Relaxed structures: Fm-3m TiC(100) on Fm-3m Cu(110)

6 cells of TiC(100) on 6 of Cu(110), with [011] along [1-1-1]; the film is strained by +1.1% and −4.7% in the plane and +1.0% along its normal. The learned potential PET-MAD placed the film on the substrate, for up to three pairs of terminations. DFT then relaxed up to 6 Å on each side of the interface, with the rest of the substrate held and the rest of the film rigid, and the same atoms of each slab alone.

The interface (36 C, 60 Cu and 36 Ti atoms), relaxed in r2SCAN+rVV10:
132
Lattice="5.0479 3.5694 0 -5.0479 7.1388 0 0 0 38.4" pbc="T T F"
Cu -1.258 1.783 7.17
Cu 1.266 1.783 7.17
Cu -3.782 5.352 7.17
Cu -1.258 5.352 7.17
Cu 1.266 5.352 7.17
Cu -1.258 8.921 7.17
Cu -2.52 3.568 8.305
Cu 0.004 3.568 8.305
Cu 2.528 3.568 8.305
Cu -5.044 7.137 8.305
Cu -2.52 7.137 8.305
Cu 0.004 7.137 8.305
Cu -1.257 1.785 9.602
Cu 1.267 1.785 9.602
Cu -3.781 5.354 9.602
Cu -1.257 5.354 9.602
Cu 1.267 5.354 9.602
Cu -1.257 8.924 9.602
Cu 0.001 0 10.838
Cu -2.523 3.569 10.838
Cu 0.001 3.569 10.838
Cu 2.525 3.569 10.838
Cu -2.523 7.139 10.838
Cu 0.001 7.139 10.838
Cu -1.262 1.785 12.076
Cu 1.262 1.785 12.076
Cu -3.786 5.354 12.076
Cu -1.262 5.354 12.076
Cu 1.262 5.354 12.076
Cu -1.262 8.924 12.076
Cu 0 3.575 13.318
Cu 2.523 3.563 13.344
Cu 5.039 3.566 13.348
Cu -2.522 7.142 13.349
Cu -0.005 7.145 13.34
Cu 2.518 7.131 13.319
Cu -1.283 5.35 14.547
Cu -1.252 1.787 14.554
Cu 1.263 1.77 14.561
Cu 1.256 5.354 14.585
Cu -1.269 8.924 14.613
Cu 1.252 8.937 14.559
Cu 0.011 3.575 15.79
Cu 2.53 3.612 15.842
Cu -0.026 7.097 15.831
Cu 2.502 7.132 15.793
Cu 0.008 0.008 15.915
Cu -2.551 7.127 15.921
Cu 1.336 1.883 17.014
Cu -1.218 5.35 16.998
Cu 3.733 5.359 17.015
Cu 1.156 8.81 17.009
Cu -1.274 8.924 17.107
Cu 1.26 5.367 17.231
Cu -2.429 3.608 18.234
Cu -0.085 3.556 18.225
Cu 0.123 0.535 18.428
Cu 2.623 3.463 18.391
Cu -2.67 6.548 18.437
Cu -0.141 7.229 18.388
C -1.282 3.541 20.119
C 0.397 1.149 20.33
C 2.91 2.953 20.32
C 1.24 5.324 20.339
C -2.963 5.931 20.331
C -0.428 7.698 20.321
Ti 3.345 5.052 20.405
Ti -0.861 5.6 20.404
Ti -0.028 9.76 20.45
Ti 0.841 3.24 20.488
Ti 1.639 7.405 20.488
Ti -2.539 8.029 20.452
C 0.813 3.241 22.541
C 3.347 5.039 22.519
C -0.866 5.61 22.519
C 1.667 7.407 22.541
C -2.541 8.007 22.529
C -0.025 9.781 22.529
Ti 0.39 1.155 22.566
Ti 2.929 2.953 22.576
Ti -1.284 3.54 22.609
Ti 1.24 5.324 22.582
Ti -2.957 5.924 22.565
Ti -0.448 7.697 22.576
C 0.399 1.159 24.713
C 2.923 2.946 24.712
Ti 0.823 3.241 24.739
C -1.284 3.54 24.708
Ti 3.344 5.024 24.733
C 1.24 5.324 24.715
Ti -0.864 5.625 24.733
C -2.967 5.921 24.713
Ti 1.658 7.408 24.739
C -0.442 7.703 24.712
Ti -2.547 8.001 24.728
Ti -0.02 9.787 24.728
Ti 0.399 1.161 26.896
Ti 2.922 2.946 26.896
C 0.82 3.242 26.906
Ti -1.284 3.54 26.896
C 3.344 5.026 26.906
Ti 1.24 5.325 26.896
C -0.862 5.621 26.906
Ti -2.967 5.92 26.896
C 1.662 7.406 26.906
Ti -0.443 7.705 26.896
C -2.545 8.001 26.906
C -0.021 9.785 26.906
C 0.398 1.159 29.076
C 2.922 2.944 29.076
Ti 0.818 3.243 29.055
C -1.284 3.539 29.076
Ti 3.342 5.027 29.055
C 1.24 5.324 29.076
Ti -0.864 5.622 29.055
C -2.967 5.919 29.076
Ti 1.66 7.407 29.055
C -0.443 7.703 29.076
Ti -2.547 8.002 29.055
Ti -0.023 9.787 29.055
Ti 0.399 1.16 31.164
Ti 2.923 2.944 31.164
Ti -1.284 3.539 31.164
Ti 1.24 5.324 31.164
Ti -2.967 5.919 31.164
Ti -0.443 7.704 31.164
C 0.819 3.242 31.273
C 3.343 5.027 31.273
C -0.864 5.622 31.273
C 1.66 7.406 31.273
C -2.546 8.001 31.273
C -0.022 9.786 31.273

The strained slab of Fm-3m TiC(100) alone (36 C and 36 Ti atoms), relaxed in r2SCAN+rVV10:
72
Lattice="5.0479 3.5694 0 -5.0479 7.1388 0 0 0 24" pbc="T T F"
C 0.396 1.157 6.525
C 2.92 2.942 6.525
C -1.287 3.537 6.525
C 1.237 5.321 6.525
C -2.969 5.916 6.525
C -0.445 7.701 6.525
Ti 0.817 3.239 6.626
Ti 3.341 5.024 6.626
Ti -0.866 5.619 6.626
Ti 1.658 7.404 6.626
Ti -2.548 7.998 6.626
Ti -0.024 9.783 6.626
C 0.817 3.239 8.723
C 3.341 5.024 8.723
C -0.866 5.619 8.723
C 1.658 7.403 8.723
C -2.548 7.998 8.723
C -0.025 9.783 8.723
Ti 0.396 1.157 8.752
Ti 2.92 2.942 8.752
Ti -1.287 3.537 8.752
Ti 1.237 5.321 8.752
Ti -2.969 5.916 8.752
Ti -0.445 7.701 8.752
C 0.396 1.157 10.903
C 2.92 2.942 10.903
Ti 0.817 3.239 10.916
C -1.286 3.537 10.903
Ti 3.341 5.024 10.916
C 1.238 5.321 10.903
Ti -0.866 5.619 10.916
C -2.969 5.916 10.903
Ti 1.658 7.403 10.916
C -0.445 7.701 10.903
Ti -2.548 7.998 10.916
Ti -0.024 9.783 10.916
Ti 0.396 1.157 13.084
Ti 2.92 2.942 13.084
C 0.818 3.238 13.095
Ti -1.287 3.537 13.084
C 3.342 5.023 13.095
Ti 1.237 5.322 13.084
C -0.865 5.618 13.095
Ti -2.969 5.917 13.084
C 1.659 7.402 13.095
Ti -0.445 7.701 13.084
C -2.547 7.997 13.095
C -0.023 9.782 13.095
Ti 0.816 3.24 15.243
Ti 3.34 5.024 15.243
Ti -0.867 5.619 15.243
Ti 1.657 7.404 15.243
Ti -2.549 7.999 15.243
Ti -0.025 9.783 15.243
C 0.396 1.156 15.264
C 2.92 2.941 15.264
C -1.287 3.536 15.264
C 1.237 5.321 15.264
C -2.969 5.915 15.264
C -0.445 7.7 15.264
Ti 0.396 1.156 17.352
Ti 2.92 2.941 17.352
Ti -1.286 3.536 17.352
Ti 1.238 5.321 17.352
Ti -2.969 5.915 17.352
Ti -0.445 7.7 17.352
C 0.817 3.239 17.461
C 3.341 5.024 17.461
C -0.866 5.619 17.461
C 1.658 7.403 17.461
C -2.549 7.998 17.461
C -0.025 9.783 17.461
